Relaxed crystal structures

Li4ZrNbTe2O12 (P1), relaxed in r2SCAN:
{"group": "P1", "cell": {"a": 5.169, "b": 5.514, "c": 7.547, "alpha": 84.92, "beta": 89.97, "gamma": 89.97}, "sites": [["Li", "1a", 0, 0, 0], ["Li", "1a", 0.0028, -0.0168, 0.4913], ["Li", "1a", 0.4966, 0.4826, -0.0101], ["Li", "1a", 0.5031, 0.5048, 0.5007], ["Zr", "1a", 0, 0.5561, 0.2776], ["Nb", "1a", 0.5011, 0.0558, 0.7766], ["Te", "1a", 0.0025, 0.5581, 0.7804], ["Te", "1a", 0.4991, 0.0643, 0.2803], ["O", "1a", 0.1351, 0.5864, 0.0252], ["O", "1a", 0.183, 0.9005, 0.723], ["O", "1a", 0.206, 0.2453, 0.3576], ["O", "1a", 0.3183, 0.7725, 0.356], ["O", "1a", 0.329, 0.3919, 0.7272], ["O", "1a", 0.371, 0.0828, 0.0392], ["O", "1a", 0.6305, 0.0783, 0.5279], ["O", "1a", 0.6628, 0.3756, 0.2242], ["O", "1a", 0.6855, 0.7622, 0.855], ["O", "1a", 0.8094, 0.9012, 0.2253], ["O", "1a", 0.8089, 0.2585, 0.855], ["O", "1a", 0.8688, 0.5856, 0.5361]]}

Sr2YCu2GaO7 (Ima2), relaxed in r2SCAN:
{"group": "Ima2", "cell": {"a": 22.903, "b": 5.461, "c": 5.37}, "sites": [["Sr", "8c", 0.1508, 0.0151, 0], ["Y", "4a", 0, 0, 0.0025], ["Cu", "8c", 0.0713, 0.5007, 0.003], ["Ga", "4b", 0.25, 0.5699, 0.96], ["O", "4b", 0.25, 0.6169, 0.6098], ["O", "8c", 0.062, 0.2463, 0.2495], ["O", "8c", 0.0644, 0.7472, 0.256], ["O", "8c", 0.176, 0.0415, 0.5242]]}

Sr3CuRhO6 (C2/c), relaxed in r2SCAN:
{"group": "C2/c", "cell": {"a": 9.215, "b": 9.7, "c": 6.709, "beta": 91.97}, "sites": [["Sr", "4e", 0, 0.1044, 0.25], ["Sr", "8f", 0.1869, 0.4249, 0.3759], ["Cu", "4e", 0, 0.6907, 0.25], ["Rh", "4c", 0.25, 0.25, 0], ["O", "8f", 0.0574, 0.3403, 0.0355], ["O", "8f", 0.1448, 0.0766, 0.9295], ["O", "8f", 0.211, 0.3167, 0.7139]]}

La6TaO12 (R-3), relaxed in r2SCAN:
{"group": "R-3", "cell": {"a": 10.33, "c": 9.916}, "sites": [["La", "18f", 0.0526, 0.2602, 0.6536], ["Ta", "3a", 0, 0, 0], ["O", "18f", 0.0391, 0.2275, 0.404], ["O", "18f", 0.0407, 0.1833, 0.8934]]}

Ca5Cu6O12 (P2/c), relaxed in r2SCAN:
{"group": "P2/c", "cell": {"a": 5.434, "b": 6.354, "c": 16.799, "beta": 104.76}, "sites": [["Ca", "2e", 0, 0.26, 0.25], ["Ca", "4g", 0.005, 0.2505, 0.452], ["Ca", "4g", 0.0126, 0.2443, 0.8545], ["Cu", "2b", 0.5, 0.5, 0], ["Cu", "2f", 0.5, 0.018, 0.25], ["Cu", "4g", 0.4929, 0.0126, 0.082], ["Cu", "4g", 0.494, 0.4828, 0.6655], ["O", "4g", 0.2485, 0.4407, 0.5649], ["O", "4g", 0.2513, 0.0613, 0.9771], ["O", "4g", 0.2524, 0.0496, 0.1527], ["O", "4g", 0.2637, 0.4568, 0.3929], ["O", "4g", 0.264, 0.4693, 0.7323], ["O", "4g", 0.2704, 0.0038, 0.8117]]}
